Relaxed structures: Fm-3m Au(110) on P-421m BaSe3(100)

5 cells of Au(110) on 2 of BaSe3(100), with [001] along [001]; the film is strained by +2.9% and +0.5% in the plane and −2.1% along its normal. The learned potential PET-MAD placed the film on the substrate, for up to three pairs of terminations. DFT then relaxed up to 6 Å on each side of the interface, with the rest of the substrate held and the rest of the film rigid, and the same atoms of each slab alone.

The interface (Au40Ba14Se42), relaxed in r2SCAN+rVV10:
96
Lattice="4.2286 0 0 0 14.6151 0 0 0 50.4" pbc="T T F"
Se 2.107 2.006 7.067
Se 2.107 9.313 7.067
Se 0.778 3.45 8.365
Se 0.778 10.758 8.365
Ba 0.023 0.088 8.768
Ba 0.023 7.395 8.768
Se 2.08 4.957 9.761
Se 2.08 12.264 9.761
Se 2.173 1.46 10.847
Se 2.173 8.767 10.847
Se 3.495 0.042 12.244
Ba 0.017 3.712 12.162
Se 3.495 7.349 12.244
Ba 0.017 11.02 12.162
Se 2.172 5.91 13.588
Se 2.172 13.218 13.588
Se 2.056 2.256 14.447
Se 2.056 9.564 14.447
Ba 0 0 15.844
Se 0.724 3.654 15.844
Ba 0 7.308 15.844
Se 0.724 10.961 15.844
Se 2.056 5.051 17.242
Se 2.056 12.359 17.242
Se 2.172 1.398 18.101
Se 2.172 8.705 18.101
Se 3.504 0 19.498
Ba 0 3.654 19.498
Se 3.504 7.308 19.498
Ba 0 10.961 19.498
Se 2.172 5.91 20.896
Se 2.172 13.218 20.896
Se 2.056 2.256 21.755
Se 2.056 9.564 21.755
Ba 0 0 23.152
Se 0.724 3.654 23.152
Ba 0 7.308 23.152
Se 0.724 10.961 23.152
Se 2.056 5.051 24.549
Se 2.056 12.359 24.549
Se 2.172 1.398 25.408
Se 2.172 8.705 25.408
Ba 4.209 10.944 26.731
Se 3.48 7.279 26.796
Se 3.532 14.606 26.757
Ba 0.013 3.663 26.86
Se 2.239 13.162 28.184
Se 2.183 5.933 28.285
Se 1.949 9.605 28.865
Se 2.158 2.307 29.221
Ba 0.178 14.574 30.197
Ba 4.195 7.676 30.336
Se 0.699 10.991 30.35
Se 0.92 3.617 30.798
Se 2.319 5.413 31.86
Au 1.845 10.699 32.538
Se 2.537 13.314 32.462
Au 0.524 2.792 33.414
Au 0.415 5.745 33.514
Au 0.583 8.584 33.564
Au 0.507 14.594 33.559
Au 2.671 1.337 34.825
Au 2.666 4.197 34.876
Au 2.71 7.169 34.851
Au 2.785 10.06 34.916
Au 2.746 12.913 35.013
Au 0.58 2.712 36.264
Au 0.6 5.645 36.343
Au 0.65 11.459 36.289
Au 0.634 8.545 36.386
Au 0.63 14.426 36.379
Au 2.732 1.257 37.719
Au 2.721 4.14 37.72
Au 2.724 7.057 37.736
Au 2.764 9.996 37.731
Au 2.757 12.914 37.75
Au 0.629 2.673 39.184
Au 0.629 5.596 39.184
Au 0.629 8.519 39.184
Au 0.629 11.442 39.184
Au 0.629 14.365 39.184
Au 2.743 1.211 40.544
Au 2.743 4.134 40.544
Au 2.743 7.057 40.544
Au 2.743 9.98 40.544
Au 2.743 12.903 40.544
Au 0.631 2.668 42.142
Au 0.631 5.591 42.142
Au 0.631 8.514 42.142
Au 0.631 11.437 42.142
Au 0.631 14.36 42.142
Au 2.747 1.206 43.318
Au 2.747 4.129 43.318
Au 2.747 7.052 43.318
Au 2.747 9.975 43.318
Au 2.747 12.898 43.318

The strained slab of Fm-3m Au(110) alone (Au40), relaxed in r2SCAN+rVV10:
40
Lattice="4.2286 0 0 0 14.6151 0 0 0 23.04" pbc="T T F"
Au 0.624 2.661 6.649
Au 0.624 5.584 6.649
Au 0.624 8.507 6.649
Au 0.624 11.43 6.649
Au 0.624 14.353 6.649
Au 2.736 1.199 7.826
Au 2.736 4.122 7.826
Au 2.736 7.045 7.826
Au 2.736 9.968 7.826
Au 2.736 12.891 7.826
Au 0.619 2.66 9.427
Au 0.619 5.583 9.427
Au 0.619 8.506 9.427
Au 0.619 11.429 9.427
Au 0.619 14.352 9.427
Au 2.733 1.199 10.777
Au 2.733 4.122 10.777
Au 2.733 7.045 10.777
Au 2.733 9.968 10.777
Au 2.733 12.891 10.777
Au 0.619 2.659 12.257
Au 0.619 5.582 12.257
Au 0.619 8.505 12.257
Au 0.619 11.428 12.257
Au 0.619 14.351 12.257
Au 2.733 1.197 13.617
Au 2.733 4.12 13.617
Au 2.733 7.043 13.617
Au 2.733 9.966 13.617
Au 2.733 12.89 13.617
Au 0.621 2.654 15.215
Au 0.621 5.577 15.215
Au 0.621 8.5 15.215
Au 0.621 11.424 15.215
Au 0.621 14.347 15.215
Au 2.736 1.192 16.391
Au 2.736 4.115 16.391
Au 2.736 7.038 16.391
Au 2.736 9.961 16.391
Au 2.736 12.884 16.391
